Relaxed structures: I4/mmm In(101) on Fd-3m LaNi2(111)

9 cells of In(101) on 4 of LaNi2(111), with [1-1-1] along [10-1]; the film is strained by +3.7% and +3.1% in the plane and −5.8% along its normal. The learned potential PET-MAD placed the film on the substrate, for up to three pairs of terminations. DFT then relaxed up to 6 Å on each side of the interface, with the rest of the substrate held and the rest of the film rigid, and the same atoms of each slab alone.

The interface (In45La24Ni48), relaxed in r2SCAN+rVV10:
117
Lattice="10.2909 0 0 -5.1454 8.9122 0 0 0 38.4" pbc="T T F"
La 0.014 0.01 7.157
La 5.159 0.01 7.157
La -2.559 4.466 7.157
La 2.586 4.466 7.157
Ni -1.26 2.237 8.682
Ni 1.276 2.239 8.681
Ni 3.886 2.237 8.682
Ni 6.421 2.239 8.681
Ni 0.013 4.435 8.683
Ni 5.158 4.435 8.683
Ni -3.833 6.693 8.682
Ni -1.297 6.695 8.681
Ni 1.313 6.693 8.682
Ni 3.849 6.695 8.681
Ni -2.56 8.891 8.683
Ni 2.586 8.891 8.683
La -2.566 4.451 10.265
La 2.579 4.451 10.265
La -5.139 8.907 10.265
La 0.007 8.907 10.265
Ni 0.005 2.968 10.775
Ni 5.15 2.968 10.775
Ni -2.568 7.424 10.775
Ni 2.578 7.424 10.775
La 2.575 1.481 11.28
La 7.72 1.481 11.28
La 0.002 5.937 11.28
La 5.148 5.937 11.28
Ni 0 1.485 12.843
Ni 5.145 1.485 12.843
Ni -1.286 3.713 12.843
Ni 1.286 3.713 12.843
Ni 3.859 3.713 12.843
Ni 6.432 3.713 12.843
Ni -2.573 5.941 12.843
Ni 2.573 5.941 12.843
Ni -3.859 8.169 12.843
Ni -1.286 8.169 12.843
Ni 1.286 8.169 12.843
Ni 3.859 8.169 12.843
La 2.578 1.355 14.407
La -0.148 6.069 14.412
La 5.294 6.063 14.41
La 7.717 1.44 14.463
Ni 2.563 4.468 14.822
Ni 10.262 0.028 14.931
Ni 7.716 4.454 14.925
Ni 5.164 0.019 14.951
La 0.025 3.022 15.479
La 5.106 3.015 15.501
La 2.562 7.347 15.604
La -2.58 7.519 16.317
Ni 2.579 2.999 16.886
Ni 1.289 5.163 16.884
Ni 3.848 5.159 16.874
Ni 1.146 0.846 16.991
Ni 3.989 0.853 17.021
Ni 7.709 3.023 17.03
Ni -1.256 5.113 16.981
Ni 6.397 5.103 16.977
Ni 0.103 7.48 17.037
Ni 5.017 7.495 17.004
Ni 6.462 0.772 17.092
Ni 8.957 0.772 17.067
Ni 4.974 5.909 18.825
Ni 2.547 1.593 18.857
La -0.071 2.726 18.928
Ni 0.171 5.887 18.877
La 5.214 2.74 18.983
Ni 7.719 1.749 19.067
In 2.556 4.558 19.097
La 2.528 7.819 19.158
In -4.216 8.335 19.277
In -0.951 8.354 19.3
La -2.558 5.362 19.481
In 2.644 2.183 21.34
In 4.679 5.45 21.291
In 0.354 5.444 21.398
In 9.724 0.529 21.505
In 7.772 2.833 21.537
In 5.686 0.575 21.553
In -2.568 7.687 21.95
In 2.528 7.317 22.571
In 5.068 3.096 23.136
In 2.093 4.335 23.531
In -1.979 5.04 23.553
In 5.318 6.911 23.737
In 1.507 0.957 23.764
In 8.232 1.164 23.924
In -0.237 7.905 23.868
In 3.22 0.045 26.128
In 6.65 0.045 26.128
In 10.081 0.045 26.128
In 1.505 3.016 26.128
In 4.935 3.016 26.128
In 8.366 3.016 26.128
In -0.21 5.987 26.128
In 3.22 5.987 26.128
In 6.65 5.987 26.128
In -0.19 2.029 28.626
In 3.24 2.029 28.626
In 6.67 2.029 28.626
In -1.905 5 28.626
In 1.525 5 28.626
In 4.955 5 28.626
In -3.621 7.971 28.626
In -0.19 7.971 28.626
In 3.24 7.971 28.626
In 1.543 1.051 31.246
In 4.974 1.051 31.246
In 8.404 1.051 31.246
In -0.172 4.021 31.246
In 3.259 4.021 31.246
In 6.689 4.021 31.246
In -1.887 6.992 31.246
In 1.543 6.992 31.246
In 4.974 6.992 31.246

The strained slab of I4/mmm In(101) alone (In45), relaxed in r2SCAN+rVV10:
45
Lattice="10.2909 0 0 -5.1454 8.9122 0 0 0 24" pbc="T T F"
In -0.281 2.713 6.983
In 3.149 2.713 6.983
In 6.579 2.713 6.983
In -1.997 5.684 6.983
In 1.434 5.684 6.983
In 4.864 5.684 6.983
In -3.712 8.654 6.983
In -0.281 8.654 6.983
In 3.149 8.654 6.983
In 1.445 1.727 9.534
In 4.876 1.727 9.534
In 8.306 1.727 9.534
In -0.27 4.698 9.534
In 3.161 4.698 9.534
In 6.591 4.698 9.534
In -1.985 7.669 9.534
In 1.445 7.669 9.534
In 4.876 7.669 9.534
In -0.312 0.781 11.997
In 3.119 0.781 11.997
In 6.549 0.781 11.997
In -2.027 3.752 11.997
In 1.403 3.752 11.997
In 4.834 3.752 11.997
In -3.742 6.722 11.997
In -0.312 6.722 11.997
In 3.118 6.722 11.997
In -0.292 2.765 14.495
In 3.138 2.765 14.495
In 6.569 2.765 14.495
In -2.007 5.736 14.495
In 1.423 5.736 14.495
In 4.854 5.736 14.495
In -3.722 8.706 14.495
In -0.292 8.706 14.495
In 3.138 8.706 14.495
In 1.442 1.786 17.116
In 4.872 1.786 17.116
In 8.302 1.786 17.116
In -0.273 4.757 17.116
In 3.157 4.757 17.116
In 6.587 4.757 17.116
In -1.989 7.728 17.116
In 1.442 7.728 17.116
In 4.872 7.728 17.116

The interface (In45La24Ni48), relaxed in r2SCAN+rVV10:
117
Lattice="10.2909 0 0 -5.1454 8.9122 0 0 0 38.4" pbc="T T F"
La 2.577 1.48 7.098
La 7.722 1.48 7.098
La 0.004 5.936 7.098
La 5.15 5.936 7.098
Ni 0.01 2.978 7.175
Ni 5.155 2.978 7.175
Ni -2.563 7.434 7.175
Ni 2.583 7.434 7.175
Ni 0.005 1.422 8.931
Ni 5.151 1.422 8.931
Ni -1.337 3.738 8.933
Ni 1.344 3.739 8.936
Ni 3.808 3.738 8.933
Ni 6.489 3.739 8.936
Ni -2.567 5.878 8.931
Ni 2.578 5.878 8.931
Ni -3.91 8.194 8.933
Ni -1.229 8.195 8.936
Ni 1.235 8.194 8.933
Ni 3.916 8.195 8.936
La 2.579 1.477 10.39
La 7.725 1.477 10.39
La 0.006 5.933 10.39
La 5.152 5.933 10.39
Ni -2.568 4.452 11.024
Ni 2.577 4.452 11.024
Ni -5.141 8.908 11.024
Ni 0.004 8.908 11.024
La 0.004 2.964 11.475
La 5.15 2.964 11.475
La -2.568 7.42 11.475
La 2.577 7.42 11.475
Ni 1.286 0.743 13.056
Ni 3.859 0.743 13.056
Ni 6.432 0.743 13.056
Ni 9.004 0.743 13.056
Ni 2.573 2.971 13.056
Ni 7.718 2.971 13.056
Ni -1.286 5.199 13.056
Ni 1.286 5.199 13.056
Ni 3.859 5.199 13.056
Ni 6.432 5.199 13.056
Ni 0 7.427 13.056
Ni 5.145 7.427 13.056
La 0.013 2.715 14.648
La 5.17 2.986 14.622
La -2.774 7.533 14.637
La 2.732 7.545 14.607
Ni 2.594 1.488 15.146
Ni 5.141 5.929 15.127
Ni -0.026 5.95 15.06
Ni 7.702 1.497 15.178
La -2.518 4.479 15.679
La 2.595 4.471 15.744
La -0.046 8.89 15.679
La 5.135 8.81 16.736
Ni 1.218 6.755 17.038
Ni -0.008 4.467 17.079
Ni 2.678 0.122 17.246
Ni 3.816 2.239 17.236
Ni 6.433 2.264 17.244
Ni 1.339 2.374 17.18
Ni 5.154 4.491 17.197
Ni 6.475 6.495 17.194
Ni -1.231 6.648 17.207
Ni 3.729 6.603 17.197
Ni 7.602 0.058 17.291
Ni 8.985 2.223 17.325
La -2.225 4.158 19.047
La 5.502 0.055 19.074
La 1.672 5.324 19.094
In -2.684 7.523 19.318
In 4.725 3.248 19.435
In 4.975 6.191 19.436
In 8.745 0.808 19.645
La 1.724 1.8 19.716
In -0.703 6.687 21.348
In 6.822 2.174 21.526
In 2.628 7.342 21.469
In -0.162 3.747 21.645
In -4.801 8.335 21.701
In 3.025 4.014 21.973
In 6.772 5.199 22.002
In 4.192 0.845 22.154
In 1.541 1.696 23.451
In 6.865 0 23.705
In 4.387 5.892 23.695
In -2.549 7.556 23.715
In 8.741 2.577 23.869
In 0.648 5.694 23.86
In 2.253 0.771 26.182
In 5.683 0.771 26.182
In 9.114 0.771 26.182
In 0.538 3.742 26.182
In 3.968 3.742 26.182
In 7.398 3.742 26.182
In -1.177 6.713 26.182
In 2.253 6.713 26.182
In 5.683 6.713 26.182
In 0.545 1.78 28.68
In 3.975 1.78 28.68
In 7.405 1.78 28.68
In -1.17 4.751 28.68
In 2.26 4.751 28.68
In 5.69 4.751 28.68
In -2.885 7.722 28.68
In 0.545 7.722 28.68
In 3.975 7.722 28.68
In -1.171 2.793 31.301
In 2.259 2.793 31.301
In 5.689 2.793 31.301
In -2.886 5.763 31.301
In 0.544 5.763 31.301
In 3.974 5.763 31.301
In -4.601 8.734 31.301
In -1.171 8.734 31.301
In 2.259 8.734 31.301
